Relaxed structures: P-6m2 InSe(0001) on F-43m InP(111)B

4 cells of InSe(0001) on 4 of InP(111)B, with [11-20] along [10-1]; the film is strained by +3.4% and +3.4% in the plane and −2.3% along its normal. The learned potential PET-MAD placed the film on the substrate, for up to three pairs of terminations. DFT then relaxed up to 6 Å on each side of the interface, with the rest of the substrate held and the rest of the film rigid, and the same atoms of each slab alone.

The interface (60 In, 28 P and 32 Se atoms), relaxed in r2SCAN+rVV10:
120
Lattice="8.3241 0 0 -4.162 7.2089 0 0 0 67.2" pbc="T T F"
In 4.173 2.575 6.597
In -2.222 5.916 6.596
In 2.248 5.921 6.595
P 0.015 0.289 6.713
P -1.818 3.456 6.712
P 1.844 3.461 6.709
P 0.013 7.205 6.78
In 0.009 0.018 9.3
In -2.058 3.595 9.3
In 2.071 3.595 9.298
In 0.01 7.208 9.39
P 2.083 1.206 10.188
P 6.259 1.204 10.189
P 0.007 4.796 10.189
P 4.169 4.805 10.169
In 2.081 1.202 12.729
In 6.243 1.202 12.729
In 0 4.806 12.729
In 4.162 4.806 12.729
P 0 2.403 13.578
P 4.162 2.403 13.578
P -2.081 6.007 13.578
P 2.081 6.007 13.578
In 0 2.403 16.127
In 4.162 2.403 16.127
In -2.081 6.007 16.127
In 2.081 6.007 16.127
P 0 0 16.977
P 4.162 0 16.977
P -2.081 3.604 16.977
P 2.081 3.604 16.977
In 0 0 19.525
In 4.162 0 19.525
In -2.081 3.604 19.525
In 2.081 3.604 19.525
P 2.081 1.202 20.375
P 6.243 1.202 20.375
P 0 4.806 20.375
P 4.162 4.806 20.375
In 2.081 1.202 22.924
In 6.243 1.202 22.924
In 0 4.806 22.924
In 4.162 4.806 22.924
P -0.006 2.407 23.704
P 4.169 2.406 23.71
P -2.08 6 23.71
P 2.08 6.009 23.956
In -0.143 2.487 26.224
In 4.297 2.492 26.231
In -2.089 5.85 26.232
In 2.06 6.022 26.642
P 0.112 0.07 27.186
P 4.021 0.084 27.201
P 2.078 3.477 27.183
P -2.08 3.606 27.41
In 2.055 1.222 28.422
Se 6.222 1.241 30.524
Se -0.021 4.847 30.525
Se 4.136 4.849 30.528
Se 2.064 1.238 31.1
In -2.105 3.646 31.737
In 2.056 3.841 31.856
In 0.156 7.147 31.858
In 3.967 7.154 31.857
In 4.157 0.033 34.64
In 8.285 0.033 34.641
In -2.103 3.647 34.573
In 2.059 3.666 34.64
Se 2.06 1.243 35.805
Se 6.222 1.243 35.805
Se -0.021 4.848 35.805
Se 4.141 4.848 35.805
Se -0.018 0.044 38.876
Se 4.144 0.044 38.876
Se -2.099 3.648 38.876
Se 2.063 3.648 38.876
In -0.018 2.446 40.069
In 4.144 2.446 40.069
In -2.099 6.051 40.069
In 2.063 6.051 40.069
In -0.019 2.446 42.863
In 4.143 2.446 42.863
In -2.1 6.051 42.863
In 2.062 6.051 42.863
Se -0.019 0.043 44.059
Se 4.143 0.043 44.059
Se -2.1 3.648 44.059
Se 2.062 3.648 44.059
Se 2.064 1.245 47.129
Se 6.226 1.245 47.129
Se -0.017 4.849 47.129
Se 4.145 4.849 47.129
In -0.018 0.043 48.32
In 4.144 0.043 48.32
In -2.099 3.647 48.32
In 2.063 3.647 48.32
In -0.02 0.042 51.114
In 4.142 0.042 51.114
In -2.101 3.646 51.114
In 2.061 3.646 51.114
Se 2.06 1.243 52.308
Se 6.222 1.243 52.308
Se -0.021 4.848 52.308
Se 4.141 4.848 52.308
Se -0.018 0.044 55.379
Se 4.144 0.044 55.379
Se -2.099 3.648 55.379
Se 2.063 3.648 55.379
In -0.018 2.446 56.572
In 4.144 2.446 56.572
In -2.099 6.051 56.572
In 2.063 6.051 56.572
In -0.011 2.453 59.379
In 4.151 2.453 59.379
In -2.092 6.058 59.379
In 2.07 6.058 59.379
Se -0.01 0.048 60.577
Se 4.152 0.048 60.577
Se -2.091 3.653 60.577
Se 2.071 3.653 60.577

The strained slab of P-6m2 InSe(0001) alone (32 In and 32 Se atoms), relaxed in r2SCAN+rVV10:
64
Lattice="8.3241 0 0 -4.162 7.2089 0 0 0 43.2" pbc="T T F"
Se 2.068 1.253 6.62
Se 6.23 1.252 6.622
Se -0.014 4.856 6.622
Se 4.149 4.857 6.623
In -0.013 0.052 7.816
In 4.147 0.051 7.817
In -2.095 3.655 7.817
In 2.069 3.655 7.816
In -0.019 0.043 10.618
In 4.142 0.043 10.619
In -2.1 3.647 10.618
In 2.062 3.647 10.618
Se 2.062 1.245 11.808
Se 6.223 1.245 11.808
Se -0.019 4.849 11.808
Se 4.142 4.849 11.808
Se -0.017 0.045 14.879
Se 4.145 0.045 14.879
Se -2.098 3.65 14.879
Se 2.064 3.65 14.879
In -0.017 2.448 16.072
In 4.145 2.448 16.072
In -2.098 6.053 16.072
In 2.064 6.053 16.072
In -0.017 2.448 18.866
In 4.145 2.448 18.866
In -2.099 6.053 18.866
In 2.064 6.053 18.866
Se -0.018 0.045 20.062
Se 4.144 0.045 20.062
Se -2.099 3.65 20.062
Se 2.063 3.65 20.062
Se 2.065 1.247 23.133
Se 6.227 1.247 23.133
Se -0.016 4.851 23.133
Se 4.146 4.851 23.133
In -0.016 0.045 24.323
In 4.146 0.045 24.323
In -2.097 3.649 24.323
In 2.065 3.649 24.323
In -0.019 0.044 27.117
In 4.143 0.044 27.117
In -2.1 3.648 27.117
In 2.062 3.648 27.117
Se 2.062 1.245 28.311
Se 6.223 1.245 28.311
Se -0.019 4.849 28.311
Se 4.142 4.849 28.311
Se -0.017 0.045 31.382
Se 4.145 0.045 31.382
Se -2.098 3.65 31.382
Se 2.064 3.65 31.382
In -0.017 2.448 32.575
In 4.145 2.448 32.575
In -2.098 6.053 32.575
In 2.064 6.053 32.575
In -0.01 2.455 35.382
In 4.152 2.455 35.382
In -2.091 6.06 35.382
In 2.071 6.06 35.382
Se -0.009 0.05 36.58
Se 4.153 0.05 36.58
Se -2.09 3.655 36.58
Se 2.072 3.655 36.58

The interface (60 In, 28 P and 32 Se atoms), relaxed in r2SCAN+rVV10:
120
Lattice="8.3241 0 0 -4.162 7.2089 0 0 0 69.12" pbc="T T F"
P -2.079 6.01 6.656
In -2.077 3.839 8.225
In -3.952 7.098 8.231
In -0.203 7.091 8.232
P 6.247 1.202 8.814
In 2.088 3.614 9.115
P 2.087 1.191 9.405
P -0.014 4.817 9.405
P 4.189 4.822 9.406
In 6.242 1.203 11.594
In 2.081 1.203 11.931
In 0.002 4.806 11.93
In 4.161 4.806 11.931
P 0 2.403 12.691
P 4.162 2.403 12.691
P -2.081 6.007 12.691
P 2.081 6.007 12.691
In 0 2.403 15.239
In 4.162 2.403 15.239
In -2.081 6.007 15.239
In 2.081 6.007 15.239
P 0 0 16.089
P 4.162 0 16.089
P -2.081 3.604 16.089
P 2.081 3.604 16.089
In 0 0 18.637
In 4.162 0 18.637
In -2.081 3.604 18.637
In 2.081 3.604 18.637
P 2.081 1.202 19.487
P 6.243 1.202 19.487
P 0 4.806 19.487
P 4.162 4.806 19.487
In 2.081 1.202 22.036
In 6.243 1.202 22.036
In 0 4.806 22.036
In 4.162 4.806 22.036
P 0 2.403 22.885
P 4.162 2.403 22.885
P -2.081 6.007 22.885
P 2.081 6.007 22.885
In 0.002 2.367 25.432
In 4.161 2.394 25.445
In -2.096 6.003 25.432
In 2.101 6.007 25.432
P -2.044 3.607 26.29
P 2.047 3.612 26.292
P 0.003 7.159 26.287
P 4.167 7.193 26.251
In 4.168 0.439 28.796
In 2.487 3.347 28.795
In 5.85 3.346 28.796
In 4.173 7.18 28.799
P 2.024 1.14 29.877
P 6.319 1.134 29.874
P 4.168 4.85 29.875
Se -2.023 5.923 32.543
Se 2.079 5.928 32.548
Se 4.186 2.339 32.562
Se 0.023 2.364 32.551
In 2.114 3.532 33.747
In 6.26 3.53 33.747
In 4.193 7.136 33.69
In 0.027 7.154 33.748
In 2.11 3.532 36.531
In 6.27 3.533 36.532
In 0.027 7.137 36.532
In 4.191 7.136 36.511
Se 0.027 2.332 37.712
Se 4.189 2.332 37.712
Se -2.054 5.936 37.712
Se 2.108 5.936 37.712
Se 2.107 3.537 40.783
Se 6.269 3.537 40.783
Se 0.026 7.141 40.783
Se 4.189 7.141 40.783
In 2.108 1.133 41.976
In 6.27 1.133 41.976
In 0.026 4.738 41.976
In 4.189 4.738 41.976
In 2.107 1.133 44.771
In 6.269 1.133 44.771
In 0.026 4.737 44.771
In 4.188 4.737 44.771
Se 2.107 3.535 45.966
Se 6.269 3.535 45.966
Se 0.026 7.14 45.966
Se 4.188 7.14 45.966
Se 0.027 2.336 49.037
Se 4.189 2.336 49.037
Se -2.054 5.94 49.037
Se 2.108 5.94 49.037
In 2.108 3.537 50.227
In 6.27 3.537 50.227
In 0.027 7.141 50.227
In 4.189 7.141 50.227
In 2.108 3.534 53.021
In 6.27 3.534 53.021
In 0.027 7.138 53.021
In 4.189 7.138 53.021
Se 0.027 2.332 54.215
Se 4.189 2.332 54.215
Se -2.054 5.936 54.215
Se 2.108 5.936 54.215
Se 2.107 3.537 57.286
Se 6.269 3.537 57.286
Se 0.026 7.141 57.286
Se 4.189 7.141 57.286
In 2.108 1.133 58.479
In 6.27 1.133 58.479
In 0.026 4.738 58.479
In 4.189 4.738 58.479
In 2.105 1.143 61.286
In 6.267 1.143 61.286
In 0.024 4.747 61.286
In 4.186 4.747 61.286
Se 2.107 3.546 62.484
Se 6.269 3.546 62.484
Se 0.026 7.15 62.484
Se 4.188 7.15 62.484
